Relaxed surfaces of BSe3W (P3m1)

Miller indices refer to the conventional cell with roughly a = 3.3 Å, c = 20.3 Å. A slab's termination, or an adsorbate's site, needn't be the most stable one. Unless it was free, the lattice is the bulk crystal's, which may come from another functional.

A (0001) slab (2 B, 6 Se and 2 W atoms), relaxed in r2SCAN+rVV10 with the first 4 atoms held:
10
Lattice="3.2771 0 0 -1.6385 2.838 0 0 0 31.8219" pbc="T T F"
Se 0 1.892 14.158
B 0 0 15.088
B 0 0 16.798
Se 0 1.892 17.727
Se 0 0 7.37
W 1.639 0.946 9.044
Se 0 0 10.716
Se 1.639 0.946 21.105
W 0 1.892 22.779
Se 1.639 0.946 24.452

A (11-20) slab (14 B, 42 Se and 14 W atoms), relaxed in r2SCAN+rVV10:
70
Lattice="5.676 0 0 0 20.3484 0 0 0 24.5712" pbc="T T F"
Se 3.703 5.225 7.211
Se 3.685 8.54 7.217
Se 5.669 11.783 7.223
Se 5.652 15.098 7.202
Se 1.855 1.899 7.409
Se 1.866 18.44 7.428
W 2.013 6.872 7.81
W 3.982 13.443 7.806
B 0.351 0.827 7.962
B 0.354 19.504 7.968
W 4.788 6.88 8.875
W 1.079 13.451 8.873
B 2.797 0.866 8.973
Se 4.661 1.851 9.013
Se 0.811 5.055 8.999
Se 0.807 8.701 8.978
Se 2.779 11.624 8.992
Se 2.778 15.271 8.986
Se 4.662 18.5 9.032
B 2.8 19.495 8.978
Se 3.728 5.277 10.602
W 1.757 6.885 10.59
Se 3.732 8.484 10.602
Se 0.019 11.856 10.605
W 3.723 13.456 10.59
Se 0.018 15.061 10.595
B 5.668 0.874 10.665
Se 1.884 1.789 10.66
Se 1.884 18.584 10.667
B 5.669 19.497 10.668
B 2.816 0.87 12.286
Se 4.709 1.805 12.286
Se 0.908 5.195 12.286
W 4.723 6.88 12.286
Se 0.902 8.575 12.286
Se 2.869 11.768 12.286
W 1.011 13.463 12.286
Se 2.872 15.146 12.286
Se 4.712 18.57 12.286
B 2.817 19.506 12.286
B 5.668 0.874 13.907
Se 1.884 1.789 13.911
Se 1.884 18.584 13.904
B 5.669 19.497 13.903
Se 3.728 5.277 13.969
W 1.757 6.885 13.981
Se 3.732 8.484 13.969
Se 0.019 11.856 13.966
W 3.723 13.456 13.981
Se 0.018 15.061 13.976
Se 4.662 18.5 15.539
B 2.797 0.866 15.598
Se 4.661 1.851 15.558
Se 0.811 5.055 15.572
Se 0.807 8.701 15.593
Se 2.779 11.624 15.579
Se 2.778 15.271 15.585
B 2.8 19.495 15.593
W 4.788 6.88 15.697
W 1.079 13.451 15.698
B 0.351 0.827 16.609
B 0.354 19.504 16.603
W 2.013 6.872 16.761
W 3.982 13.443 16.765
Se 1.866 18.44 17.143
Se 1.855 1.899 17.162
Se 5.669 11.783 17.348
Se 3.703 5.225 17.36
Se 3.685 8.54 17.354
Se 5.652 15.098 17.369

A (0001) slab (2 B, 6 Se and 2 W atoms), relaxed in r2SCAN+rVV10 with the first 3 atoms held:
10
Lattice="3.2771 0 0 -1.6385 2.838 0 0 0 31.6469" pbc="T T F"
Se 1.639 0.946 14.317
W 0 1.892 15.991
Se 1.639 0.946 17.664
Se 0 1.892 7.374
B 0 0 8.302
B 0 0 10.012
Se 0 1.892 10.94
Se 0 0 20.933
W 1.639 0.946 22.606
Se 0 0 24.279
